Relaxed structures from a DFT study of the Si vacancy at the Si core of the basal 90° Shockley partial in SiC (P63mc)

They can include metastable forms and reference structures, such as a clean host or a free molecule. Learned potentials proposed many of the starting structures, and made any amorphous part.

The defect in the dipole's cell (C448Si447, charge +2), relaxed in r2SCAN:
895
Lattice="19.5304 -20.1947 -1.4829 17.7455 20.1947 1.5496 0 0 12.3107" pbc="T T T"
C 7.004 -2.983 -0.082
Si 5.326 -2.256 -0.097
C 19.117 -17.959 -0.01
Si 20.916 -17.34 -0.018
C 15.719 -15.39 0.004
C 20.996 -15.447 0.001
Si 17.491 -14.776 0.006
Si 22.788 -14.827 0.005
C 17.513 -12.89 0.02
C 22.821 -12.922 0.028
Si 15.749 -12.26 0.022
Si 21.05 -12.283 0.027
Si 26.392 -12.322 0.049
C 10.432 -10.426 0.017
C 15.741 -10.386 0.035
C 21.054 -10.389 0.042
Si 13.966 -9.773 0.032
Si 19.275 -9.754 0.043
C 8.646 -7.96 0.003
C 13.939 -7.897 0.049
Si 10.418 -7.359 0.035
C 31.772 -5.261 0.044
Si 6.93 -4.857 -0.031
C 33.662 -2.766 0.028
Si 31.891 -2.074 0.027
C 26.398 -10.401 0.054
Si 24.616 -9.759 0.05
C 19.247 -7.86 0.058
C 24.605 -7.841 0.062
C 29.963 -7.819 0.058
Si 15.694 -7.253 0.058
Si 21.016 -7.233 0.062
Si 26.383 -7.202 0.065
C 10.408 -5.511 0.061
C 15.64 -5.372 0.081
C 20.962 -5.342 0.079
C 26.358 -5.276 0.076
Si 12.134 -4.818 0.082
Si 17.387 -4.725 0.083
Si 22.726 -4.703 0.083
Si 28.14 -4.639 0.051
C 12.08 -2.933 0.129
C 17.276 -2.833 0.103
C 22.619 -2.808 0.103
C 28.095 -2.643 0.053
Si 15.479 -2.217 0.117
Si 20.79 -2.193 0.101
Si 26.195 -2.117 0.11
C 15.261 -0.332 0.144
C 20.597 -0.308 0.116
C 32.157 -0.193 0.065
Si 18.781 0.323 0.114
Si 24.114 0.363 0.128
Si 10.316 -2.409 0.157
C 25.994 -0.241 0.176
Si 13.431 0.28 0.194
C 9.896 -0.576 0.455
C 8.306 -0.562 1.105
Si 7.885 -2.395 1.444
C 2.922 -0.318 1.428
Si 4.757 0.291 1.376
C 4.942 2.182 1.439
Si 6.784 2.764 1.444
Si 18.272 -17.317 1.534
C 23.665 -15.472 1.539
C 18.345 -15.429 1.543
Si 14.857 -14.754 1.544
Si 20.127 -14.804 1.544
Si 7.765 -7.356 1.536
C 7.775 -5.5 1.522
C 4.426 -2.878 1.454
Si 2.703 -2.213 1.463
C 34.876 -0.273 1.541
Si 36.688 0.346 1.532
C 31.65 2.361 1.543
Si 28.233 2.913 1.457
Si 33.419 2.933 1.549
C 6.827 4.674 1.499
C 28.231 4.782 1.491
Si 29.972 5.455 1.545
Si 10.429 10.435 1.548
C 15.791 12.324 1.54
C 21.098 12.28 1.537
Si 17.579 12.939 1.535
Si 22.871 12.882 1.536
Si 12.225 12.996 1.539
C 17.629 14.835 1.518
C 22.902 14.759 1.515
Si 14.069 15.52 1.524
Si 19.425 15.455 1.51
C 19.535 17.354 1.482
Si 17.793 18.005 1.491
C 14.867 -12.88 1.556
C 20.16 -12.907 1.562
C 25.493 -12.949 1.581
Si 13.101 -12.265 1.554
Si 18.395 -12.271 1.564
Si 23.718 -12.3 1.572
C 13.091 -10.404 1.566
C 18.392 -10.386 1.578
C 23.725 -10.394 1.586
Si 11.315 -9.809 1.56
Si 16.617 -9.756 1.578
Si 21.942 -9.758 1.585
Si 27.289 -9.76 1.597
C 11.3 -7.949 1.574
C 16.586 -7.869 1.595
C 21.922 -7.854 1.599
C 27.287 -7.828 1.602
Si 13.051 -7.296 1.59
Si 18.348 -7.239 1.6
Si 23.697 -7.222 1.603
Si 29.07 -7.195 1.6
C 13.015 -5.423 1.617
C 18.29 -5.353 1.618
C 23.655 -5.321 1.618
C 29.069 -5.245 1.597
Si 9.537 -4.92 1.602
Si 14.747 -4.749 1.624
Si 20.046 -4.716 1.621
Si 25.426 -4.667 1.625
Si 30.893 -4.654 1.594
C 19.933 -2.823 1.637
C 30.915 -2.67 1.585
Si 29.066 -2.303 1.595
Si 18.123 -2.201 1.642
Si 23.484 -2.174 1.643
Si 34.645 -2.164 1.556
Si 21.456 0.334 1.646
Si 31.422 0.512 1.634
C 10.516 2.085 1.65
C 15.95 2.204 1.641
C 21.282 2.222 1.618
C 26.51 2.311 1.583
Si 12.311 2.769 1.645
Si 17.713 2.838 1.626
Si 23.019 2.865 1.608
C 12.244 4.674 1.603
C 17.626 4.727 1.6
C 22.945 4.745 1.583
Si 8.633 5.284 1.564
Si 14.028 5.334 1.599
Si 19.39 5.364 1.591
Si 24.688 5.403 1.563
C 8.641 7.218 1.558
C 13.997 7.245 1.578
C 19.346 7.257 1.573
C 24.658 7.274 1.558
C 29.963 7.317 1.562
Si 12.208 7.866 1.571
Si 17.563 7.883 1.573
Si 22.88 7.883 1.565
Si 28.191 7.914 1.553
C 12.206 9.786 1.556
C 17.551 9.776 1.558
C 22.863 9.755 1.556
Si 15.776 10.416 1.555
Si 21.093 10.392 1.553
Si 26.4 10.372 1.559
C 9.552 -3.09 1.667
C 14.649 -2.857 1.654
C 25.344 -2.761 1.652
Si 12.864 -2.259 1.677
C 17.931 -0.316 1.653
C 23.295 -0.291 1.663
Si 16.113 0.311 1.672
Si 26.775 0.471 1.744
C 12.58 -0.376 1.76
Si 10.707 0.184 1.893
Si 29.181 0.452 2.67
Si 7.491 0.204 2.753
C 5.613 -0.363 2.887
Si 6.929 -4.857 3.047
C 7.003 -2.983 2.996
Si 5.325 -2.256 2.981
Si 2.072 0.323 2.979
C 7.689 2.102 2.973
C 2.248 2.214 2.999
C 29.073 2.332 2.984
Si 4.064 2.825 2.988
Si 5.938 5.328 3.04
Si 22.063 15.419 3.046
C 16.868 17.375 3.033
C 19.115 -17.963 3.069
Si 20.915 -17.341 3.061
C 15.705 -15.412 3.078
C 20.994 -15.448 3.079
Si 17.481 -14.788 3.083
Si 22.787 -14.828 3.083
C 17.508 -12.898 3.098
C 22.821 -12.923 3.106
Si 15.747 -12.263 3.099
Si 21.049 -12.284 3.105
Si 26.393 -12.322 3.127
C 10.43 -10.427 3.093
C 15.74 -10.388 3.112
C 21.054 -10.39 3.12
C 26.398 -10.402 3.133
Si 13.965 -9.773 3.11
Si 19.274 -9.755 3.12
Si 24.616 -9.759 3.128
C 8.646 -7.961 3.08
C 13.939 -7.897 3.127
C 19.247 -7.86 3.136
C 24.607 -7.841 3.14
C 29.967 -7.827 3.139
Si 10.417 -7.36 3.113
Si 15.693 -7.253 3.136
Si 21.017 -7.233 3.14
Si 26.386 -7.203 3.145
C 10.408 -5.512 3.138
C 31.793 -5.296 3.121
C 33.71 -2.796 3.098
Si 31.957 -2.119 3.123
C 32.288 -0.242 3.09
Si 34.07 0.371 3.086
C 23.914 2.244 3.146
C 34.233 2.258 3.084
Si 9.551 2.69 3.141
Si 25.62 2.935 3.125
Si 30.811 2.982 3.072
C 9.535 4.626 3.12
C 14.944 4.713 3.143
C 20.293 4.733 3.131
C 25.58 4.794 3.096
C 30.832 4.837 3.087
Si 11.327 5.296 3.133
Si 16.718 5.356 3.135
Si 22.046 5.373 3.12
Si 27.333 5.423 3.056
C 11.316 7.223 3.112
C 16.677 7.256 3.115
C 22.007 7.258 3.106
C 27.315 7.289 3.079
Si 9.535 7.861 3.098
Si 14.889 7.878 3.113
Si 20.227 7.881 3.108
Si 25.535 7.892 3.093
C 9.537 9.789 3.088
C 14.881 9.783 3.096
C 20.21 9.765 3.095
C 25.518 9.754 3.096
Si 13.103 10.425 3.091
Si 18.44 10.406 3.093
Si 23.743 10.376 3.093
C 23.739 12.25 3.079
C 13.115 12.349 3.077
C 18.452 12.304 3.077
Si 20.231 12.918 3.072
Si 14.912 12.958 3.075
C 20.279 14.808 3.052
C 14.953 14.862 3.058
Si 16.764 15.475 3.054
C 15.64 -5.372 3.158
C 20.962 -5.341 3.156
C 26.364 -5.279 3.157
Si 12.134 -4.818 3.16
Si 17.386 -4.725 3.161
Si 22.726 -4.702 3.16
Si 28.152 -4.647 3.154
C 12.08 -2.934 3.207
C 17.275 -2.833 3.179
C 22.618 -2.806 3.176
C 28.132 -2.669 3.15
Si 10.315 -2.409 3.234
Si 15.478 -2.217 3.194
Si 20.79 -2.192 3.174
Si 26.218 -2.109 3.197
C 15.261 -0.332 3.22
C 20.605 -0.308 3.179
Si 18.785 0.323 3.184
Si 24.123 0.364 3.208
C 13.254 2.173 3.196
C 18.625 2.215 3.165
Si 15.028 2.82 3.176
Si 20.376 2.848 3.153
C 25.993 -0.231 3.284
Si 13.431 0.28 3.271
C 9.895 -0.576 3.533
C 8.306 -0.562 4.183
C 29.666 -0.23 4.396
C 4.425 -2.878 4.533
Si 7.884 -2.395 4.522
Si 2.701 -2.213 4.543
C 2.92 -0.318 4.511
Si 4.756 0.291 4.456
C 4.942 2.181 4.518
Si 6.784 2.764 4.522
Si 18.26 -17.322 4.607
C 23.665 -15.473 4.617
C 18.34 -15.433 4.619
Si 14.85 -14.761 4.617
Si 20.123 -14.807 4.62
C 14.866 -12.884 4.633
C 20.158 -12.909 4.639
Si 13.101 -12.263 4.63
Si 18.392 -12.274 4.64
Si 23.717 -12.3 4.65
C 13.091 -10.402 4.644
Si 11.313 -9.811 4.638
Si 7.764 -7.356 4.614
C 7.774 -5.5 4.599
Si 34.657 -2.174 4.64
Si 29.217 -2.074 4.624
C 34.882 -0.28 4.63
Si 36.688 0.342 4.617
Si 31.444 0.396 4.596
C 31.61 2.285 4.604
Si 33.386 2.9 4.619
Si 28.199 2.986 4.56
C 6.827 4.674 4.577
C 28.209 4.836 4.59
Si 8.634 5.283 4.642
Si 24.685 5.415 4.638
Si 29.966 5.46 4.622
C 8.641 7.218 4.636
C 24.658 7.283 4.634
C 29.964 7.321 4.639
Si 12.21 7.865 4.649
Si 22.88 7.885 4.641
Si 28.189 7.912 4.627
C 12.208 9.784 4.633
C 17.551 9.776 4.635
C 22.861 9.757 4.633
Si 10.43 10.431 4.628
Si 15.776 10.415 4.632
Si 21.092 10.393 4.631
Si 26.399 10.371 4.636
C 15.79 12.322 4.617
C 21.096 12.281 4.615
Si 17.579 12.937 4.613
Si 22.869 12.882 4.613
Si 12.232 12.979 4.616
C 17.629 14.832 4.595
C 22.901 14.759 4.593
Si 14.088 15.499 4.601
Si 19.425 15.454 4.587
C 19.538 17.352 4.559
Si 17.797 18.002 4.568
C 17.999 19.898 4.553
C 25.493 -12.949 4.659
C 18.391 -10.388 4.655
C 23.725 -10.394 4.663
Si 16.616 -9.756 4.655
Si 21.942 -9.757 4.662
Si 27.29 -9.759 4.676
C 11.299 -7.95 4.651
C 16.586 -7.869 4.672
C 21.923 -7.853 4.676
C 27.29 -7.829 4.681
Si 13.05 -7.296 4.668
Si 18.348 -7.239 4.677
Si 23.698 -7.22 4.681
Si 29.073 -7.192 4.682
C 13.015 -5.424 4.694
C 18.29 -5.352 4.695
C 23.655 -5.319 4.694
C 29.085 -5.253 4.678
Si 9.537 -4.921 4.679
Si 14.747 -4.749 4.702
Si 20.046 -4.715 4.697
Si 25.428 -4.664 4.702
Si 30.917 -4.665 4.672
C 9.552 -3.091 4.745
C 14.649 -2.857 4.732
C 19.932 -2.822 4.711
C 25.342 -2.76 4.72
C 30.993 -2.765 4.654
Si 18.123 -2.2 4.717
Si 23.481 -2.17 4.716
C 17.932 -0.315 4.725
C 23.265 -0.287 4.729
Si 16.114 0.311 4.747
Si 21.442 0.336 4.716
C 10.516 2.085 4.727
C 15.951 2.204 4.718
C 21.275 2.224 4.693
C 26.464 2.366 4.675
Si 12.311 2.77 4.723
Si 17.714 2.838 4.702
Si 23.011 2.868 4.683
C 12.245 4.674 4.681
C 17.627 4.727 4.677
C 22.944 4.748 4.658
Si 14.028 5.334 4.677
Si 19.392 5.364 4.668
C 13.998 7.244 4.655
C 19.348 7.256 4.65
Si 17.565 7.882 4.651
Si 12.864 -2.259 4.755
C 12.58 -0.376 4.838
Si 26.669 0.528 4.912
Si 10.707 0.185 4.97
Si 7.491 0.204 5.831
Si 28.835 0.541 5.868
C 5.614 -0.363 5.965
C 19.108 -17.962 6.144
Si 20.911 -17.342 6.137
Si 6.929 -4.857 6.124
C 7.003 -2.983 6.074
Si 5.325 -2.256 6.06
Si 2.067 0.323 6.063
C 7.69 2.102 6.051
C 2.246 2.214 6.077
C 29.041 2.381 6.088
Si 4.063 2.824 6.066
Si 30.791 2.96 6.135
Si 5.938 5.328 6.117
Si 27.318 5.454 6.141
C 20.278 14.808 6.132
C 14.958 14.854 6.142
Si 22.063 15.419 6.124
Si 16.767 15.472 6.134
C 16.877 17.37 6.114
C 15.703 -15.41 6.154
C 20.993 -15.449 6.155
Si 17.479 -14.788 6.159
Si 22.786 -14.828 6.159
C 17.508 -12.898 6.176
C 22.82 -12.923 6.183
Si 15.747 -12.262 6.174
Si 21.049 -12.284 6.181
Si 26.393 -12.321 6.205
C 10.43 -10.426 6.174
C 15.74 -10.388 6.189
C 21.053 -10.39 6.196
C 26.399 -10.402 6.21
Si 13.965 -9.773 6.187
Si 19.274 -9.755 6.196
Si 24.618 -9.756 6.206
C 8.646 -7.96 6.158
C 13.939 -7.897 6.205
C 19.247 -7.86 6.213
C 24.609 -7.837 6.217
C 29.967 -7.828 6.219
Si 10.417 -7.36 6.19
Si 15.693 -7.253 6.213
Si 21.016 -7.233 6.217
Si 26.39 -7.193 6.22
C 10.408 -5.512 6.216
C 15.64 -5.371 6.236
C 20.96 -5.341 6.232
C 26.371 -5.268 6.229
C 31.797 -5.31 6.211
Si 12.134 -4.819 6.237
Si 17.387 -4.724 6.238
Si 22.724 -4.701 6.235
Si 28.162 -4.593 6.206
C 22.612 -2.805 6.248
C 33.715 -2.799 6.184
C 28.154 -2.611 6.173
Si 20.786 -2.189 6.249
Si 31.953 -2.144 6.189
C 32.225 -0.253 6.157
Si 34.031 0.365 6.159
C 18.622 2.216 6.243
C 23.885 2.25 6.23
C 34.217 2.251 6.156
Si 9.551 2.69 6.219
Si 20.373 2.849 6.232
Si 25.583 2.967 6.201
C 9.535 4.626 6.198
C 14.945 4.713 6.221
C 20.293 4.734 6.209
C 25.565 4.819 6.181
C 30.829 4.825 6.156
Si 11.328 5.296 6.211
Si 16.719 5.355 6.213
Si 22.047 5.375 6.199
C 11.317 7.223 6.19
C 16.678 7.255 6.193
C 22.009 7.259 6.184
C 27.308 7.311 6.163
Si 9.535 7.86 6.176
Si 14.89 7.877 6.191
Si 20.228 7.881 6.186
Si 25.53 7.9 6.174
C 9.538 9.787 6.167
C 14.883 9.781 6.175
C 20.21 9.765 6.173
C 25.515 9.759 6.175
Si 13.104 10.422 6.171
Si 18.439 10.406 6.171
Si 23.74 10.378 6.171
C 13.117 12.342 6.159
C 18.45 12.304 6.156
C 23.737 12.251 6.157
Si 20.23 12.918 6.151
Si 14.913 12.953 6.156
C 12.08 -2.934 6.285
C 17.277 -2.832 6.257
Si 10.316 -2.409 6.312
Si 15.479 -2.216 6.271
Si 26.208 -2.097 6.261
C 15.263 -0.331 6.297
C 20.592 -0.305 6.254
Si 13.432 0.28 6.348
Si 18.78 0.324 6.26
Si 24.042 0.361 6.295
C 13.255 2.173 6.273
Si 15.029 2.82 6.254
C 25.832 -0.24 6.373
C 9.896 -0.576 6.611
C 8.307 -0.562 7.261
C 29.589 -0.209 7.5
Si 4.756 0.291 7.533
C 4.425 -2.877 7.612
Si 7.885 -2.395 7.599
Si 2.701 -2.213 7.622
C 2.921 -0.318 7.589
C 4.942 2.181 7.596
Si 6.784 2.764 7.6
Si 28.184 3.025 7.629
C 19.535 17.353 7.641
C 17.988 19.897 7.642
Si 18.263 -17.317 7.681
C 23.664 -15.473 7.694
C 18.342 -15.429 7.696
Si 14.856 -14.753 7.693
Si 20.125 -14.805 7.697
C 14.867 -12.879 7.71
C 20.159 -12.908 7.716
C 25.493 -12.949 7.736
Si 13.101 -12.263 7.707
Si 18.395 -12.27 7.716
Si 23.717 -12.299 7.726
C 13.091 -10.403 7.722
C 18.392 -10.385 7.731
C 23.725 -10.393 7.74
Si 11.314 -9.809 7.717
Si 16.617 -9.755 7.732
Si 21.941 -9.757 7.739
C 11.3 -7.949 7.729
C 16.586 -7.869 7.749
Si 7.765 -7.356 7.692
Si 13.051 -7.296 7.746
C 7.775 -5.5 7.677
C 29.075 -5.236 7.746
Si 30.903 -4.649 7.745
C 30.966 -2.743 7.731
Si 34.633 -2.167 7.726
Si 29.176 -2.068 7.683
C 34.824 -0.272 7.723
Si 36.661 0.345 7.701
Si 31.375 0.417 7.661
C 31.602 2.292 7.673
C 26.443 2.388 7.739
Si 33.38 2.903 7.689
C 6.827 4.673 7.654
C 22.941 4.751 7.743
C 28.199 4.862 7.675
Si 8.633 5.284 7.719
Si 19.392 5.364 7.747
Si 24.682 5.416 7.728
Si 29.966 5.463 7.692
C 8.641 7.218 7.714
C 13.998 7.244 7.733
C 19.348 7.256 7.728
C 24.658 7.284 7.72
C 29.965 7.324 7.714
Si 12.21 7.866 7.728
Si 17.565 7.882 7.729
Si 22.879 7.886 7.722
Si 28.189 7.914 7.71
C 12.209 9.785 7.713
C 17.551 9.776 7.714
C 22.861 9.757 7.712
Si 10.43 10.433 7.707
Si 15.776 10.415 7.713
Si 21.091 10.394 7.709
Si 26.398 10.372 7.714
C 15.789 12.322 7.7
C 21.096 12.281 7.693
Si 17.578 12.938 7.694
Si 22.869 12.882 7.692
Si 12.234 12.978 7.701
C 17.628 14.833 7.679
C 22.901 14.759 7.671
Si 14.086 15.495 7.683
Si 19.424 15.454 7.668
Si 17.792 18.002 7.652
Si 27.29 -9.756 7.752
C 21.922 -7.854 7.753
C 27.289 -7.824 7.757
Si 18.348 -7.238 7.754
Si 23.696 -7.22 7.757
Si 29.069 -7.178 7.753
C 13.015 -5.423 7.772
C 18.29 -5.352 7.773
C 23.651 -5.321 7.77
Si 9.537 -4.921 7.757
Si 14.748 -4.749 7.779
Si 20.047 -4.714 7.775
Si 25.423 -4.667 7.769
C 9.553 -3.091 7.822
C 14.65 -2.857 7.809
C 19.934 -2.82 7.79
C 25.323 -2.77 7.781
Si 12.865 -2.259 7.833
Si 18.124 -2.199 7.796
Si 23.466 -2.168 7.789
C 17.933 -0.314 7.806
C 23.208 -0.288 7.819
Si 16.114 0.311 7.826
Si 21.416 0.335 7.801
C 10.517 2.085 7.805
C 15.95 2.204 7.796
C 21.266 2.225 7.777
Si 12.312 2.77 7.801
Si 17.713 2.838 7.781
Si 23.002 2.871 7.768
C 12.245 4.674 7.758
C 17.627 4.727 7.755
Si 14.029 5.334 7.755
C 12.581 -0.376 7.915
Si 26.543 0.542 7.933
Si 10.708 0.185 8.048
Si 7.492 0.204 8.908
Si 28.698 0.592 8.881
C 5.615 -0.363 9.042
Si 5.326 -2.256 9.137
Si 2.064 0.324 9.137
C 7.69 2.102 9.128
C 29.046 2.389 9.141
Si 4.062 2.824 9.143
C 19.107 -17.958 9.221
Si 20.911 -17.34 9.214
C 15.724 -15.377 9.233
C 20.993 -15.447 9.233
Si 17.494 -14.77 9.238
Si 22.786 -14.827 9.237
C 8.646 -7.96 9.236
Si 6.93 -4.857 9.202
C 7.004 -2.983 9.152
C 28.101 -2.621 9.24
C 2.243 2.214 9.153
C 34.218 2.267 9.231
Si 30.805 2.978 9.203
C 30.83 4.835 9.229
Si 5.938 5.328 9.195
Si 27.323 5.442 9.233
C 9.537 9.788 9.245
Si 18.439 10.407 9.25
Si 23.741 10.377 9.249
C 13.115 12.347 9.246
C 18.451 12.305 9.235
C 23.738 12.251 9.234
Si 20.231 12.918 9.229
Si 14.91 12.959 9.239
C 20.278 14.809 9.21
C 14.951 14.862 9.23
Si 22.063 15.42 9.202
Si 16.761 15.477 9.216
C 16.861 17.379 9.199
C 17.515 -12.887 9.254
C 22.82 -12.922 9.26
Si 15.75 -12.26 9.252
Si 21.05 -12.284 9.259
Si 26.392 -12.321 9.282
C 10.432 -10.426 9.253
C 15.74 -10.386 9.267
C 21.053 -10.389 9.274
C 26.398 -10.401 9.287
Si 13.966 -9.773 9.265
Si 19.274 -9.754 9.274
Si 24.616 -9.757 9.283
C 13.939 -7.897 9.283
C 19.247 -7.859 9.29
C 24.607 -7.839 9.294
C 29.963 -7.818 9.295
Si 10.418 -7.359 9.268
Si 15.694 -7.253 9.291
Si 21.016 -7.233 9.294
Si 26.385 -7.193 9.296
C 10.408 -5.511 9.294
C 15.641 -5.371 9.314
C 20.961 -5.341 9.311
C 26.361 -5.27 9.304
C 31.776 -5.275 9.299
Si 12.134 -4.818 9.315
Si 17.387 -4.724 9.316
Si 22.725 -4.702 9.314
Si 28.143 -4.592 9.272
C 17.277 -2.832 9.335
C 22.615 -2.805 9.332
C 33.666 -2.766 9.271
Si 15.48 -2.216 9.349
Si 20.787 -2.189 9.332
Si 26.171 -2.11 9.313
Si 31.885 -2.093 9.278
C 20.589 -0.305 9.347
C 32.067 -0.193 9.299
Si 18.778 0.324 9.346
Si 33.974 0.392 9.26
C 18.62 2.215 9.324
C 23.89 2.247 9.312
Si 9.551 2.69 9.297
Si 15.029 2.82 9.332
Si 20.371 2.849 9.314
Si 25.597 2.945 9.293
C 9.535 4.626 9.276
C 14.945 4.713 9.299
C 20.291 4.734 9.29
C 25.572 4.802 9.273
Si 11.328 5.296 9.289
Si 16.719 5.355 9.291
Si 22.045 5.375 9.28
C 11.316 7.223 9.268
C 16.677 7.256 9.271
C 22.007 7.259 9.264
C 27.312 7.301 9.252
Si 9.535 7.861 9.254
Si 14.889 7.878 9.269
Si 20.227 7.881 9.265
Si 25.532 7.897 9.258
C 14.881 9.782 9.254
C 20.21 9.765 9.251
C 25.517 9.758 9.255
Si 13.103 10.425 9.253
C 12.08 -2.933 9.362
Si 10.316 -2.409 9.389
C 15.263 -0.331 9.376
C 25.788 -0.256 9.417
Si 13.432 0.28 9.426
Si 24.021 0.355 9.367
C 13.254 2.173 9.351
C 9.896 -0.576 9.688
C 8.307 -0.562 10.338
Si 4.757 0.291 10.609
C 4.426 -2.877 10.688
Si 7.885 -2.395 10.677
Si 2.702 -2.212 10.697
C 2.923 -0.317 10.662
C 4.942 2.182 10.672
Si 6.784 2.764 10.677
Si 28.206 2.973 10.691
C 6.827 4.674 10.732
C 22.902 14.759 10.748
Si 19.423 15.456 10.745
C 19.532 17.355 10.719
Si 17.788 18.005 10.73
C 17.982 19.9 10.714
Si 18.271 -17.314 10.766
C 23.665 -15.472 10.772
C 18.346 -15.425 10.775
Si 20.128 -14.803 10.777
Si 14.866 -14.747 10.776
C 14.868 -12.876 10.79
C 20.161 -12.906 10.795
C 25.493 -12.949 10.814
Si 13.101 -12.265 10.787
Si 18.397 -12.267 10.796
Si 23.717 -12.299 10.804
C 13.091 -10.404 10.8
C 18.393 -10.383 10.811
C 23.724 -10.393 10.818
Si 11.315 -9.808 10.795
Si 16.617 -9.755 10.81
Si 21.941 -9.757 10.817
Si 27.288 -9.757 10.829
C 11.3 -7.949 10.807
C 16.586 -7.869 10.827
C 21.921 -7.854 10.831
C 27.286 -7.824 10.834
Si 7.765 -7.356 10.769
Si 13.051 -7.295 10.823
Si 18.349 -7.239 10.832
Si 23.696 -7.221 10.835
Si 29.065 -7.18 10.828
C 7.775 -5.5 10.755
C 13.015 -5.423 10.85
C 23.652 -5.321 10.85
C 29.058 -5.23 10.822
Si 9.538 -4.92 10.834
Si 25.423 -4.667 10.849
Si 30.86 -4.601 10.821
C 30.859 -2.62 10.816
Si 34.625 -2.158 10.797
Si 28.981 -2.01 10.787
C 34.822 -0.264 10.787
C 28.561 -0.063 10.758
Si 36.662 0.349 10.77
C 26.509 2.298 10.815
C 31.676 2.405 10.758
Si 23.008 2.868 10.847
Si 33.431 2.951 10.769
C 12.245 4.674 10.836
C 17.626 4.727 10.834
C 22.941 4.748 10.822
C 28.218 4.816 10.772
Si 8.633 5.284 10.797
Si 14.028 5.334 10.832
Si 19.39 5.364 10.825
Si 24.684 5.409 10.809
Si 29.973 5.457 10.773
C 8.64 7.218 10.792
C 13.997 7.245 10.811
C 19.347 7.257 10.807
C 24.657 7.278 10.799
C 29.964 7.318 10.793
Si 12.209 7.867 10.805
Si 17.563 7.883 10.807
Si 22.879 7.884 10.801
Si 28.19 7.914 10.791
C 12.206 9.787 10.792
C 17.55 9.776 10.792
C 22.862 9.756 10.79
Si 10.428 10.437 10.783
Si 15.775 10.417 10.79
Si 21.092 10.393 10.787
Si 26.4 10.372 10.793
C 15.79 12.324 10.778
C 21.097 12.28 10.771
Si 17.578 12.94 10.771
Si 22.87 12.882 10.769
Si 12.225 12.995 10.783
C 17.627 14.836 10.756
Si 14.066 15.518 10.764
C 18.291 -5.352 10.851
Si 14.748 -4.749 10.857
Si 20.047 -4.715 10.854
C 9.553 -3.09 10.9
C 14.65 -2.857 10.887
C 19.934 -2.822 10.871
C 25.336 -2.764 10.875
Si 12.865 -2.259 10.91
Si 18.123 -2.2 10.876
Si 23.473 -2.171 10.875
C 17.931 -0.315 10.888
C 23.241 -0.291 10.917
Si 16.113 0.311 10.906
Si 21.431 0.334 10.891
Si 26.687 0.426 10.899
Si 31.378 0.599 10.893
C 10.517 2.085 10.883
C 15.95 2.204 10.875
C 21.272 2.223 10.857
Si 12.311 2.77 10.878
Si 17.712 2.838 10.86
C 12.581 -0.376 10.993
Si 10.707 0.185 11.125
C 29.48 0.828 11.436
Si 7.492 0.204 11.985
C 5.615 -0.363 12.119
C 29.179 2.135 12.122
Si 2.069 0.324 12.209
C 7.69 2.102 12.206
C 2.246 2.215 12.23
Si 4.063 2.825 12.22
Si 34.018 0.391 12.34
C 34.228 2.272 12.317
Si 30.858 3.002 12.299
C 25.583 4.781 12.338
C 30.834 4.843 12.318
Si 5.938 5.328 12.272
Si 27.327 5.433 12.306
C 11.315 7.223 12.345
C 16.676 7.256 12.349
C 22.006 7.258 12.341
C 27.312 7.295 12.325
Si 9.534 7.862 12.331
Si 14.888 7.878 12.347
Si 20.227 7.881 12.342
Si 25.533 7.896 12.332
C 9.536 9.79 12.321
C 14.88 9.783 12.331
C 20.21 9.765 12.329
C 25.518 9.756 12.331
Si 13.102 10.427 12.328
Si 18.44 10.407 12.327
Si 23.742 10.376 12.326
C 18.453 12.304 12.311
C 23.739 12.25 12.312
C 13.114 12.352 12.319
Si 20.232 12.918 12.306
Si 14.91 12.964 12.313
C 20.28 14.808 12.286
C 14.947 14.87 12.301
Si 22.064 15.42 12.279
Si 16.758 15.48 12.291
C 16.854 17.383 12.274
C 13.254 2.172 12.429
C 18.623 2.215 12.402
C 23.916 2.243 12.382
Si 9.551 2.69 12.374
Si 15.028 2.82 12.41
Si 20.374 2.848 12.391
Si 25.629 2.914 12.354
C 9.535 4.626 12.353
C 14.944 4.713 12.376
C 20.291 4.733 12.367
Si 11.327 5.296 12.366
Si 16.718 5.356 12.369
Si 22.044 5.374 12.357
C 17.992 19.9 13.781
